Relaxed point defects in CdSiAsP (I212121)

Each is one defect in a periodic cell, named by the atoms that it adds and removes. Nearby atoms may have rearranged, and its site needn't be the most stable one. Unless it was free, the lattice is the bulk crystal's, which may come from another functional.

One P vacancy (As12Cd12P11Si12, charge +3), loosely relaxed in r2SCAN:
47
Lattice="-2.8833 -8.7676 -5.3503 2.8833 -8.7676 5.3503 -11.5332 0 0" pbc="T T T"
Si -11.514 -10.213 -4.096
Cd -8.519 -7.361 -4.141
Si -5.79 -10.284 -4.046
Cd -3.12 -7.594 -3.911
As -10.331 -11.7 -2.701
As -6.97 -8.805 -2.651
As -12.701 -8.724 -2.711
As -10.236 -5.963 -2.704
As -4.518 -5.793 -2.713
As -4.506 -11.669 -2.649
Si -11.992 -12.902 -1.657
Si -5.726 -13.136 -1.285
Cd -8.717 -10.186 -1.254
Si -5.756 -7.28 -1.329
Cd -8.63 -4.36 -1.261
Cd -2.868 -10.146 -1.247
Si -11.558 -7.273 -1.248
Cd -2.865 -4.405 -1.228
P -7.213 -11.947 -0.051
P -4.32 -14.308 -0.004
P -1.428 -11.947 0.042
P -10.089 -8.434 -0.004
P -4.322 -8.414 -0.004
P -7.201 -6.111 -0.04
P -1.442 -6.11 0.031
P -4.321 -2.692 -0.004
P -10.087 -2.615 -0.005
P -7.106 -0.347 0.033
P -1.537 -0.345 -0.045
Cd 0.074 -10.187 1.247
Cd -5.775 -10.146 1.24
Si -8.619 -7.274 1.239
Cd -5.778 -4.405 1.218
Si -2.914 -13.136 1.276
Si -2.887 -7.279 1.32
Cd -0.013 -4.358 1.251
Si -8.181 -12.9 1.65
As -4.137 -11.67 2.64
As -1.674 -8.805 2.641
As -9.845 -11.701 2.692
As -7.476 -8.723 2.704
As -9.939 -5.962 2.694
As -4.124 -5.792 2.704
Cd -5.524 -7.592 3.9
Si -2.851 -10.286 4.036
Si -8.662 -10.214 4.087
Cd -0.124 -7.36 4.128

One P vacancy (As12Cd12P11Si12, charge -3), loosely relaxed in r2SCAN:
47
Lattice="-2.8833 -8.7676 -5.3503 2.8833 -8.7676 5.3503 -11.5332 0 0" pbc="T T T"
Si -5.752 -10.213 -4.084
Cd -8.699 -7.28 -4.059
Si -11.495 -10.179 -4.044
As -4.419 -5.897 -2.825
As -4.552 -11.71 -2.699
As -6.988 -8.77 -2.674
As -12.796 -8.724 -2.675
As -10.368 -11.701 -2.631
As -10.336 -5.79 -2.619
Si -5.797 -13.144 -1.28
Cd -8.643 -10.294 -1.252
Cd -2.863 -10.257 -1.26
Si -11.532 -7.305 -1.279
Si -5.702 -7.302 -1.345
Cd -2.865 -4.359 -1.324
Cd -8.665 -4.378 -1.2
Si -11.353 -13.363 -1.086
Cd -8.992 -15.876 -0.895
P -7.219 -0.24 -0.066
P -4.321 -14.314 -0.005
P -7.214 -12.033 0.038
P -1.433 -12.03 -0.047
P -10.088 -8.487 -0.004
P -4.321 -8.49 -0.004
P -7.151 -6.145 -0.023
P -1.491 -6.144 0.013
P -10.088 -2.551 -0.004
P -4.321 -2.644 -0.004
P -1.418 -0.236 0.063
Cd 0.366 -15.852 0.868
Si -8.828 -13.365 1.08
Cd -5.778 -10.261 1.247
Cd 0 -10.295 1.245
Cd 0.021 -4.378 1.192
Si -2.847 -13.142 1.272
Si -8.645 -7.303 1.27
Si -2.939 -7.301 1.335
Cd -5.782 -4.356 1.315
As -9.809 -11.702 2.625
As -9.841 -5.79 2.61
As -4.092 -11.71 2.693
As -1.654 -8.769 2.667
As -7.384 -8.732 2.661
As -4.224 -5.896 2.811
Si -8.684 -10.181 4.038
Si -2.888 -10.214 4.075
Cd 0.058 -7.283 4.053

One P vacancy (As12Cd12P11Si12, charge +1), relaxed in r2SCAN:
47
Lattice="-2.8833 -8.7676 -5.3503 2.8833 -8.7676 5.3503 -11.5332 0 0" pbc="T T T"
Si -5.792 -10.261 -4.074
Cd -8.664 -7.232 -4.052
Si -11.527 -10.288 -4.03
Cd -3.091 -7.604 -3.987
As -10.442 -5.769 -2.782
As -4.546 -11.682 -2.667
As -12.721 -8.754 -2.695
As -6.963 -8.724 -2.714
As -4.481 -5.814 -2.715
As -10.248 -11.664 -2.594
Si -5.782 -13.126 -1.278
Cd -2.858 -10.227 -1.259
Cd -8.602 -10.134 -1.253
Si -5.733 -7.285 -1.321
Si -11.536 -7.247 -1.305
Cd -8.678 -4.389 -1.321
Cd -2.824 -4.375 -1.257
Si -11.336 -13.138 -1.09
P -7.214 -6.109 -0.051
P -1.525 -0.375 -0.117
P -4.321 -14.298 -0.005
P -7.247 -11.971 -0.025
P -1.396 -11.971 0.015
P -4.321 -8.462 -0.005
P -10.087 -8.402 -0.004
P -1.428 -6.109 0.044
P -10.088 -2.652 -0.004
P -4.321 -2.694 -0.004
P -7.117 -0.375 0.107
Si -8.84 -13.138 1.083
Cd -5.785 -10.227 1.248
Cd -0.041 -10.134 1.242
Cd -5.82 -4.375 1.249
Si -2.861 -13.126 1.269
Si -2.91 -7.285 1.312
Si -8.64 -7.247 1.298
Cd 0.035 -4.39 1.313
As -9.93 -11.664 2.584
As -4.096 -11.683 2.658
As -7.455 -8.754 2.685
As -1.68 -8.724 2.705
As -4.162 -5.815 2.706
As -9.734 -5.768 2.774
Si -8.649 -10.288 4.02
Cd -5.551 -7.606 3.976
Cd 0.021 -7.233 4.042
Si -2.85 -10.262 4.064

One P vacancy (As12Cd12P11Si12, charge -1), loosely relaxed in r2SCAN:
47
Lattice="-2.8833 -8.7676 -5.3503 2.8833 -8.7676 5.3503 -11.5332 0 0" pbc="T T T"
Si -5.74 -10.206 -4.085
Si -11.545 -10.243 -4.005
Cd -8.639 -7.33 -4.043
As -12.815 -8.599 -2.846
As -4.485 -5.852 -2.792
As -4.519 -11.676 -2.71
As -6.978 -8.808 -2.652
As -10.4 -11.815 -2.549
As -10.172 -5.848 -2.5
Cd -2.849 -10.148 -1.356
Si -5.734 -13.118 -1.288
Si -11.523 -7.33 -1.293
Si -5.723 -7.31 -1.332
Cd -2.877 -4.355 -1.323
Si -11.688 -13.447 -1.195
Cd -8.648 -10.345 -1.234
Cd -8.562 -4.363 -1.122
Cd -8.772 -15.656 -0.751
P -1.519 -11.992 -0.079
P -4.321 -14.332 -0.003
P -10.089 -8.548 -0.005
P -4.322 -8.486 -0.004
P -7.137 -6.171 0.024
P -1.505 -6.169 -0.032
P -10.088 -2.614 -0.005
P -4.321 -2.622 -0.005
P -7.241 -0.286 0.03
P -1.402 -0.285 -0.04
P -7.124 -11.993 0.071
Cd 0.132 -15.655 0.74
Cd -0.079 -4.362 1.114
Si -8.488 -13.448 1.185
Cd 0.005 -10.344 1.227
Si -2.908 -13.117 1.281
Cd -5.795 -10.148 1.347
Si -8.654 -7.33 1.283
Si -2.92 -7.309 1.323
Cd -5.766 -4.352 1.313
As -9.775 -11.817 2.54
As -10.004 -5.85 2.491
As -1.665 -8.807 2.643
As -4.126 -11.675 2.701
As -7.361 -8.599 2.835
As -4.158 -5.85 2.781
Si -8.632 -10.242 3.995
Cd -0.004 -7.328 4.034
Si -2.902 -10.207 4.075

One P vacancy (As12Cd12P11Si12, charge +2, atomic moments summing to 0.4 μB), loosely relaxed in r2SCAN:
47
Lattice="-2.8833 -8.7676 -5.3503 2.8833 -8.7676 5.3503 -11.5332 0 0" pbc="T T T"
Cd -8.534 -7.341 -4.155
Si -5.804 -10.264 -4.058
Si -11.522 -10.259 -4.046
Cd -3.101 -7.54 -3.969
As -4.531 -11.671 -2.673
As -6.982 -8.788 -2.66
As -12.716 -8.715 -2.726
As -10.24 -5.948 -2.682
As -4.525 -5.787 -2.712
As -10.318 -11.721 -2.645
Si -11.649 -13.161 -1.345
Si -5.727 -13.144 -1.287
Cd -8.716 -10.186 -1.275
Cd -2.873 -10.172 -1.279
Si -5.758 -7.285 -1.328
Si -11.567 -7.285 -1.242
Cd -8.608 -4.364 -1.241
Cd -2.862 -4.39 -1.249
P -1.542 -0.333 -0.063
P -4.304 -14.312 -0.016
P -1.462 -11.957 -0.021
P -7.204 -11.946 -0.046
P -10.109 -8.456 0.007
P -4.323 -8.433 -0.019
P -7.203 -6.129 -0.024
P -1.466 -6.114 0.018
P -4.326 -2.682 -0.016
P -10.084 -2.617 -0.016
P -7.126 -0.364 0.068
Cd -0.009 -10.229 1.215
Cd -5.799 -4.378 1.24
Cd -0.04 -4.333 1.207
Si -2.897 -13.11 1.264
Cd -5.779 -10.138 1.253
Si -8.668 -7.261 1.267
Si -2.906 -7.286 1.314
Si -8.208 -12.909 1.631
As -4.135 -11.665 2.643
As -9.944 -5.836 2.608
As -9.849 -11.679 2.673
As -1.679 -8.781 2.656
As -7.487 -8.717 2.699
As -4.142 -5.802 2.71
Cd -5.553 -7.587 3.946
Si -2.863 -10.268 4.041
Cd -0.036 -7.299 4.03
Si -8.659 -10.209 4.085

One P vacancy (As12Cd12P11Si12, charge -2, atomic moments summing to 0.5 μB), loosely relaxed in r2SCAN:
47
Lattice="-2.8833 -8.7676 -5.3503 2.8833 -8.7676 5.3503 -11.5332 0 0" pbc="T T T"
Si -5.745 -10.205 -4.085
Cd -8.663 -7.313 -4.053
Si -11.521 -10.219 -4.019
As -12.805 -8.65 -2.774
As -4.454 -5.869 -2.81
As -4.536 -11.69 -2.706
As -6.985 -8.795 -2.657
As -10.391 -11.767 -2.574
As -10.234 -5.825 -2.551
Si -5.762 -13.13 -1.283
Cd -2.862 -10.185 -1.321
Si -11.522 -7.32 -1.287
Si -5.716 -7.303 -1.338
Cd -2.865 -4.35 -1.332
Si -11.576 -13.413 -1.155
Cd -8.646 -10.329 -1.232
Cd -8.606 -4.365 -1.152
Cd -8.865 -15.766 -0.824
P -1.497 -11.996 -0.072
P -4.321 -14.326 -0.005
P -10.089 -8.524 -0.003
P -4.326 -8.485 -0.004
P -7.145 -6.155 0.006
P -1.497 -6.16 -0.019
P -10.09 -2.582 -0.004
P -4.316 -2.635 -0.003
P -7.224 -0.277 -0.01
P -1.405 -0.25 0.021
P -7.161 -12.016 0.062
Cd 0.264 -15.722 0.793
Si -8.629 -13.423 1.149
Cd -0.043 -4.364 1.139
Cd 0.008 -10.333 1.234
Si -2.885 -13.127 1.273
Cd -5.793 -10.197 1.303
Si -8.65 -7.32 1.275
Si -2.924 -7.307 1.325
Cd -5.773 -4.351 1.321
As -9.946 -5.825 2.534
As -9.775 -11.76 2.579
As -4.112 -11.691 2.696
As -1.659 -8.796 2.651
As -7.373 -8.656 2.759
As -4.183 -5.874 2.793
Si -8.662 -10.207 4.021
Cd 0.021 -7.315 4.044
Si -2.894 -10.216 4.076

One P vacancy (As12Cd12P11Si12, charge -4, atomic moments summing to 0.5 μB), loosely relaxed in r2SCAN:
47
Lattice="-2.8833 -8.7676 -5.3503 2.8833 -8.7676 5.3503 -11.5332 0 0" pbc="T T T"
Si -5.745 -10.198 -4.076
Si -11.471 -10.21 -4.043
Cd -8.711 -7.256 -4.041
As -12.789 -8.686 -2.76
As -4.505 -11.7 -2.722
As -6.988 -8.753 -2.674
As -4.493 -5.873 -2.708
As -10.441 -5.764 -2.744
As -10.456 -11.741 -2.563
Cd -2.809 -4.305 -1.355
Si -5.768 -13.131 -1.323
Cd -8.669 -10.303 -1.322
Cd -2.791 -10.261 -1.284
Si -11.492 -7.303 -1.329
Si -5.751 -7.29 -1.279
Cd -8.746 -4.426 -1.245
Cd -8.848 -15.791 -0.906
Si -11.222 -13.518 -0.676
P -4.32 -14.304 -0.003
P -7.237 -12.058 -0.026
P -1.406 -12.057 0.015
P -10.089 -8.504 -0.003
P -4.322 -8.51 -0.004
P -7.21 -6.14 0.016
P -1.434 -6.141 -0.025
P -10.088 -2.553 -0.006
P -4.32 -2.621 -0.004
P -7.216 -0.241 -0.048
P -1.426 -0.239 0.042
Si -8.955 -13.52 0.661
Cd 0.209 -15.79 0.895
Cd 0.104 -4.425 1.231
Si -2.872 -13.13 1.315
Cd -5.854 -10.262 1.274
Cd 0.025 -10.306 1.314
Si -8.684 -7.303 1.321
Si -2.891 -7.291 1.271
Cd -5.833 -4.306 1.346
As -9.719 -11.741 2.554
As -4.138 -11.698 2.712
As -1.654 -8.754 2.666
As -4.148 -5.872 2.698
As -9.737 -5.763 2.733
As -7.388 -8.686 2.752
Si -8.707 -10.209 4.035
Cd 0.069 -7.256 4.032
Si -2.897 -10.199 4.068

One As vacancy (As11Cd12P12Si12, charge +3), relaxed in r2SCAN:
47
Lattice="-2.8833 -8.7676 -5.3503 2.8833 -8.7676 5.3503 -11.5332 0 0" pbc="T T T"
Cd -3.092 -7.157 -4.25
Si -5.746 -10.23 -4.051
Cd -8.554 -7.384 -4.116
As -10.377 -5.946 -2.792
As -4.556 -11.758 -2.722
As -10.348 -11.616 -2.608
As -6.931 -8.763 -2.645
As -4.551 -5.772 -2.645
Cd -8.605 -4.53 -1.38
Si -11.564 -13.171 -1.311
Si -5.786 -13.179 -1.288
Si -5.754 -7.261 -1.281
Cd -2.923 -4.253 -1.287
Cd -8.602 -10.165 -1.24
Cd -3.105 -10.387 -1.09
Si -11.317 -6.892 -0.938
P -1.592 -6.11 -0.068
P -10.145 -2.753 -0.09
P -10.095 -14.323 0.003
P -4.327 -14.319 0.007
P -7.223 -11.977 -0.02
P -1.421 -11.954 -0.009
P -10.07 -8.418 0.044
P -4.274 -8.434 -0.036
P -7.18 -6.109 0.039
P -4.347 -2.586 0.021
P -7.219 -0.319 -0.008
P -1.362 -0.34 0.041
Si -8.464 -1.857 0.956
Cd -5.761 -10.213 1.191
Cd -0.008 -10.199 1.229
Si -8.679 -13.106 1.279
Si -2.893 -13.123 1.282
Si -8.595 -7.289 1.344
Cd -0.01 -4.465 1.262
Cd -5.73 -4.347 1.283
Si -2.889 -7.315 1.359
As -4.136 -11.671 2.643
As -9.886 -11.647 2.644
As -7.363 -8.767 2.664
As -1.631 -8.765 2.688
As -9.887 -5.882 2.699
As -4.14 -5.867 2.712
Si -8.618 -10.219 3.989
Si -2.884 -10.234 4.018
Cd -5.782 -7.319 4.128
Cd 0.008 -7.345 4.164

One As vacancy (As11Cd12P12Si12, charge -3), loosely relaxed in r2SCAN:
47
Lattice="-2.8833 -8.7676 -5.3503 2.8833 -8.7676 5.3503 -11.5332 0 0" pbc="T T T"
Si -5.725 -10.259 -4.062
Si -11.749 -9.949 -4.13
Cd -8.665 -7.326 -4.089
Cd -2.527 -7.941 -3.811
As -4.435 -5.934 -2.871
As -10.45 -11.559 -2.71
As -6.966 -8.775 -2.668
As -10.509 -6.075 -2.675
As -4.446 -11.526 -2.505
Cd -2.514 -9.527 -1.555
Si -11.54 -13.117 -1.278
Si -5.751 -13.095 -1.286
Si -5.717 -7.246 -1.332
Cd -8.802 -4.522 -1.345
Cd -2.894 -4.496 -1.28
Cd -8.701 -10.231 -1.245
Si -11.81 -7.611 -1.19
P -1.52 -11.863 -0.153
P -10.083 -2.653 -0.105
P -1.451 -0.328 -0.068
P -4.328 -14.305 0.014
P -7.234 -12.004 0.036
P -10.051 -8.418 0.042
P -4.328 -8.399 0.05
P -7.192 -6.093 -0.03
P -4.284 -2.684 -0.009
P -7.118 -0.365 -0.018
P -10.185 -14.406 0.075
P -1.418 -6.089 0.129
Si -2.846 -13.1 1.246
Cd -5.725 -10.229 1.246
Cd 0.027 -10.241 1.171
Si -8.676 -13.257 1.284
Si -8.593 -7.29 1.31
Si -2.918 -7.224 1.345
Cd -5.853 -4.299 1.297
Cd -0.012 -4.264 1.324
As -9.907 -11.75 2.624
As -1.648 -8.766 2.625
As -4.118 -11.738 2.695
As -7.395 -8.777 2.689
As -9.851 -5.817 2.666
As -4.154 -5.78 2.73
Si -8.688 -10.284 3.996
Si -2.832 -10.256 4.026
Cd 0.012 -7.299 4.082
Cd -5.731 -7.342 4.177

One As vacancy (As11Cd12P12Si12, charge +1), loosely relaxed in r2SCAN:
47
Lattice="-2.8833 -8.7676 -5.3503 2.8833 -8.7676 5.3503 -11.5332 0 0" pbc="T T T"
Cd -8.634 -7.277 -4.084
Cd -2.897 -7.287 -4.125
Si -11.586 -10.212 -4.026
Si -5.755 -10.212 -4.047
As -10.34 -11.669 -2.663
As -4.517 -11.707 -2.716
As -6.992 -8.765 -2.659
As -10.366 -5.883 -2.667
As -4.513 -5.808 -2.677
Si -11.629 -7.4 -1.377
Si -11.54 -13.18 -1.308
Si -5.753 -13.157 -1.291
Cd -2.904 -10.243 -1.253
Si -5.756 -7.287 -1.32
Cd -8.656 -4.43 -1.252
Cd -8.655 -10.246 -1.226
Cd -2.875 -4.378 -1.205
P -4.279 -8.463 -0.057
P -10.067 -14.341 0.004
P -4.299 -14.304 0.004
P -7.195 -11.993 0
P -1.405 -11.943 -0.028
P -10.123 -8.485 -0.049
P -1.45 -6.17 -0.023
P -7.188 -6.134 0.006
P -10.1 -2.625 -0.01
P -4.327 -2.592 0.004
P -1.384 -0.294 0.038
P -7.228 -0.269 0.067
Cd -5.741 -10.227 1.222
Cd 0.017 -4.412 1.202
Cd -5.757 -4.35 1.249
Si -8.643 -13.147 1.299
Si -2.87 -13.106 1.282
Cd 0.022 -10.204 1.269
Si -8.662 -7.313 1.253
Si -2.873 -7.298 1.294
As -7.416 -8.76 2.635
As -9.884 -11.691 2.684
As -4.124 -11.688 2.697
As -1.673 -8.764 2.697
As -9.889 -5.871 2.659
As -4.11 -5.828 2.664
Si -8.634 -10.226 4.027
Si -2.916 -10.214 4.074
Cd -5.74 -7.327 4.082
Cd 0.01 -7.323 4.118

One As vacancy (As11Cd12P12Si12, charge -1), loosely relaxed in r2SCAN:
47
Lattice="-2.8833 -8.7676 -5.3503 2.8833 -8.7676 5.3503 -11.5332 0 0" pbc="T T T"
Si -11.825 -10.058 -4.227
Cd -8.706 -7.362 -4.111
Si -5.719 -10.231 -4.022
Cd -2.227 -7.924 -4.04
As -4.389 -6.009 -2.842
As -10.503 -11.513 -2.721
As -7.006 -8.771 -2.667
As -10.546 -6.097 -2.688
As -4.401 -11.466 -2.489
Cd -8.77 -4.584 -1.388
Si -11.564 -13.122 -1.316
Si -5.701 -13.069 -1.251
Cd -2.277 -9.594 -1.33
Si -5.728 -7.273 -1.336
Cd -2.956 -4.474 -1.257
Cd -8.698 -10.257 -1.245
Si -11.856 -7.492 -1.139
P -10.114 -2.724 -0.174
P -1.486 -11.902 -0.107
P -7.265 -0.304 -0.083
P -10.157 -14.359 0.028
P -4.329 -14.334 0.038
P -10.124 -8.47 0.012
P -4.273 -8.431 -0.011
P -7.19 -6.115 -0.016
P -4.295 -2.63 0.009
P -1.368 -0.307 0.031
P -7.217 -11.992 0.051
P -1.459 -6.044 0.169
Cd -5.681 -10.247 1.249
Si -8.682 -13.229 1.294
Si -2.809 -13.17 1.259
Cd -0.007 -10.242 1.267
Si -8.654 -7.299 1.269
Cd -5.887 -4.252 1.263
Si -2.937 -7.211 1.37
Cd -0.028 -4.25 1.352
As -7.426 -8.776 2.641
As -9.936 -11.76 2.654
As -4.08 -11.794 2.705
As -1.689 -8.748 2.696
As -9.89 -5.835 2.658
As -4.134 -5.679 2.694
Si -8.698 -10.286 3.981
Cd -5.764 -7.238 4.039
Si -2.887 -10.26 4.061
Cd 0.037 -7.323 4.135

One As vacancy (As11Cd12P12Si12, charge +2, atomic moments summing to 0.4 μB), loosely relaxed in r2SCAN:
47
Lattice="-2.8833 -8.7676 -5.3503 2.8833 -8.7676 5.3503 -11.5332 0 0" pbc="T T T"
Cd -3.025 -7.212 -4.239
Si -11.585 -10.308 -4.147
Si -5.764 -10.232 -4.053
Cd -8.572 -7.387 -4.138
As -10.345 -5.926 -2.77
As -4.554 -11.751 -2.728
As -10.356 -11.654 -2.667
As -4.533 -5.808 -2.66
As -6.956 -8.782 -2.638
Si -11.542 -13.159 -1.316
Si -5.775 -13.186 -1.293
Cd -8.654 -10.239 -1.264
Si -5.757 -7.285 -1.292
Cd -8.598 -4.482 -1.336
Cd -2.919 -4.286 -1.277
Cd -3.052 -10.367 -1.142
Si -11.342 -6.964 -0.997
P -10.084 -2.723 -0.111
P -10.079 -14.337 -0.012
P -4.314 -14.324 0.004
P -7.208 -11.99 -0.015
P -1.416 -11.963 -0.011
P -4.269 -8.452 -0.044
P -10.069 -8.443 0.026
P -7.183 -6.125 0.021
P -1.549 -6.101 -0.03
P -4.35 -2.6 0.013
P -7.233 -0.301 0.023
P -1.387 -0.336 0.03
Cd -5.761 -10.219 1.212
Cd -0.002 -10.207 1.241
Cd 0.035 -4.392 1.226
Si -8.668 -13.127 1.276
Si -2.882 -13.13 1.284
Si -8.603 -7.294 1.328
Si -2.879 -7.321 1.345
Cd -5.763 -4.353 1.269
As -9.879 -11.667 2.648
As -4.116 -11.674 2.656
As -7.389 -8.773 2.67
As -1.643 -8.775 2.698
As -9.884 -5.865 2.68
As -4.132 -5.855 2.677
Si -8.623 -10.246 4.02
Si -2.91 -10.222 4.057
Cd -5.745 -7.333 4.109
Cd 0.017 -7.333 4.131

One As vacancy (As11Cd12P12Si12, charge -2, atomic moments summing to 0.5 μB), loosely relaxed in r2SCAN:
47
Lattice="-2.8833 -8.7676 -5.3503 2.8833 -8.7676 5.3503 -11.5332 0 0" pbc="T T T"
Si -11.792 -10.027 -4.218
Cd -8.69 -7.349 -4.095
Si -5.717 -10.246 -4.039
Cd -2.328 -7.974 -3.902
As -4.41 -5.98 -2.869
As -10.487 -11.533 -2.718
As -6.988 -8.775 -2.667
As -10.541 -6.095 -2.68
As -4.427 -11.484 -2.477
Cd -2.345 -9.525 -1.449
Cd -8.775 -4.572 -1.384
Si -11.558 -13.122 -1.296
Si -5.733 -13.082 -1.268
Si -5.72 -7.259 -1.338
Cd -2.937 -4.49 -1.274
Cd -8.706 -10.245 -1.245
Si -11.834 -7.526 -1.126
P -10.1 -2.71 -0.164
P -1.51 -11.878 -0.137
P -7.196 -0.334 -0.06
P -4.334 -14.321 0.029
P -7.232 -11.999 0.048
P -10.086 -8.437 0.035
P -4.286 -8.415 0.009
P -7.184 -6.104 -0.021
P -4.287 -2.653 -0.002
P -1.395 -0.317 -0.007
P -10.178 -14.389 0.054
P -1.444 -6.046 0.168
Cd -5.693 -10.235 1.236
Cd 0.001 -10.237 1.217
Si -8.688 -13.246 1.289
Si -2.829 -13.133 1.251
Si -8.619 -7.291 1.292
Cd -5.871 -4.265 1.28
Si -2.933 -7.213 1.363
Cd -0.022 -4.237 1.355
As -9.933 -11.757 2.635
As -4.098 -11.763 2.697
As -7.411 -8.785 2.654
As -1.665 -8.749 2.665
As -9.876 -5.826 2.661
As -4.156 -5.728 2.715
Si -8.698 -10.29 3.981
Si -2.856 -10.256 4.04
Cd -5.761 -7.294 4.1
Cd 0.031 -7.314 4.123

One As vacancy (As11Cd12P12Si12, charge -4, atomic moments summing to 0.4 μB), relaxed in r2SCAN:
47
Lattice="-2.8833 -8.7676 -5.3503 2.8833 -8.7676 5.3503 -11.5332 0 0" pbc="T T T"
Si -5.725 -10.27 -4.052
Cd -8.692 -7.338 -4.097
Si -11.882 -9.924 -3.99
Cd -2.425 -7.861 -3.826
As -4.443 -5.96 -2.858
As -10.449 -11.584 -2.74
As -6.978 -8.785 -2.67
As -10.455 -5.979 -2.664
As -4.464 -11.558 -2.505
Cd -2.43 -9.645 -1.678
Si -11.504 -13.106 -1.275
Si -5.775 -13.108 -1.292
Cd -8.745 -10.225 -1.259
Si -11.866 -7.551 -1.345
Si -5.712 -7.276 -1.324
Cd -8.745 -4.464 -1.314
Cd -2.908 -4.494 -1.289
P -1.519 -11.901 -0.139
P -10.102 -2.63 -0.071
P -4.34 -14.302 0.021
P -7.227 -11.962 0.028
P -10.115 -8.381 -0.024
P -4.268 -8.436 -0.008
P -7.18 -6.122 -0.016
P -4.28 -2.683 -0.001
P -1.435 -0.315 -0.024
P -10.153 -14.36 0.062
P -1.422 -6.082 0.108
P -7.162 -0.411 0.054
Cd 0.007 -10.222 1.138
Cd -5.684 -10.207 1.236
Si -8.658 -13.206 1.275
Si -2.836 -13.121 1.258
Si -8.625 -7.313 1.288
Si -2.911 -7.236 1.329
Cd -5.825 -4.333 1.32
Cd -0.01 -4.282 1.323
As -9.925 -11.728 2.618
As -1.638 -8.757 2.633
As -4.087 -11.717 2.7
As -7.412 -8.791 2.679
As -9.837 -5.82 2.679
As -4.176 -5.848 2.76
Si -8.698 -10.281 4.014
Si -2.836 -10.226 4.066
Cd 0.022 -7.297 4.103
Cd -5.768 -7.41 4.235

One Cd vacancy (As12Cd11P12Si12, charge -2), relaxed in r2SCAN:
47
Lattice="-2.8833 -8.7676 -5.3503 2.8833 -8.7676 5.3503 -11.5332 0 0" pbc="T T T"
P -4.202 -9.035 -5.175
Si -5.744 -10.252 -4.124
Cd -8.643 -7.316 -4.104
Si -11.573 -10.182 -4.026
As -12.876 -8.568 -2.912
As -4.431 -6.045 -2.93
As -10.329 -11.691 -2.693
As -4.554 -11.697 -2.681
As -6.979 -8.805 -2.691
As -10.323 -5.836 -2.686
Cd -2.812 -10.137 -1.396
Si -11.577 -7.35 -1.355
Si -5.733 -7.266 -1.374
Cd -2.963 -4.502 -1.397
Si -5.766 -13.158 -1.292
Cd -8.664 -10.241 -1.261
Cd -8.645 -4.39 -1.263
Si -11.493 -13.146 -1.24
P -4.304 -14.317 -0.007
P -7.188 -11.967 0.005
P -1.472 -11.948 -0.048
P -10.106 -8.467 -0.012
P -4.313 -8.462 -0.036
P -7.195 -6.155 -0.022
P -1.442 -6.135 -0.019
P -4.32 -2.677 -0.046
P -10.078 -2.634 -0.004
P -7.223 -0.299 -0.01
P -10.208 -14.339 0.159
Cd -5.739 -10.203 1.247
Si -2.832 -13.178 1.304
Si -8.669 -13.147 1.25
Cd -0.006 -10.244 1.257
Si -8.646 -7.308 1.294
Si -2.881 -7.299 1.289
Cd -5.761 -4.399 1.252
Cd 0.01 -4.401 1.256
As -9.868 -11.702 2.688
As -4.084 -11.696 2.661
As -7.443 -8.786 2.691
As -1.64 -8.742 2.707
As -4.138 -5.881 2.72
As -9.855 -5.844 2.706
Si -8.702 -10.227 4.112
Si -2.885 -10.231 4.059
Cd 0.115 -7.374 4.219
Cd -5.9 -7.269 4.221

One Si vacancy (As12Cd12P12Si11, charge -4), loosely relaxed in r2SCAN:
47
Lattice="-2.8833 -8.7676 -5.3503 2.8833 -8.7676 5.3503 -11.5332 0 0" pbc="T T T"
Cd -8.627 -7.309 -4.295
Si -5.767 -10.275 -4.067
Si -11.518 -10.227 -4.07
Cd -2.871 -7.32 -4.046
As -7.055 -8.774 -2.775
As -10.236 -5.843 -2.789
As -10.31 -11.737 -2.699
As -4.525 -11.683 -2.66
As -4.589 -5.87 -2.666
As -12.702 -8.767 -2.641
Si -11.567 -13.136 -1.266
Si -5.879 -13.122 -1.318
Cd -8.679 -10.221 -1.268
Si -5.789 -7.427 -1.285
Si -11.499 -7.184 -1.291
Cd -8.637 -4.401 -1.269
Cd -2.997 -10.095 -1.165
Cd -2.798 -4.556 -1.157
P -4.309 -14.251 -0.079
P -7.211 -0.364 -0.064
P -10.099 -14.285 0.026
P -1.446 -11.934 0.016
P -10.087 -8.455 0
P -7.21 -6.156 -0.007
P -4.308 -2.734 0.043
P -10.099 -2.64 0.011
P -1.451 -0.291 0.005
P -7.202 -11.883 0.059
P -4.306 -8.292 0.078
P -1.431 -6.313 0.064
Cd -5.666 -10.111 1.196
Cd -0.072 -4.474 1.15
Si -8.641 -13.089 1.297
Si -2.885 -13.149 1.277
Si -8.647 -7.299 1.304
Cd -0.103 -10.107 1.413
Cd -5.65 -4.556 1.426
As -1.94 -8.678 2.571
As -3.832 -5.966 2.62
As -9.901 -11.679 2.705
As -4.096 -11.694 2.681
As -7.404 -8.739 2.717
As -9.906 -5.856 2.703
Si -2.757 -10.264 4.037
Cd -0.138 -7.446 3.976
Cd -5.652 -7.171 4.024
Si -8.648 -10.217 4.071
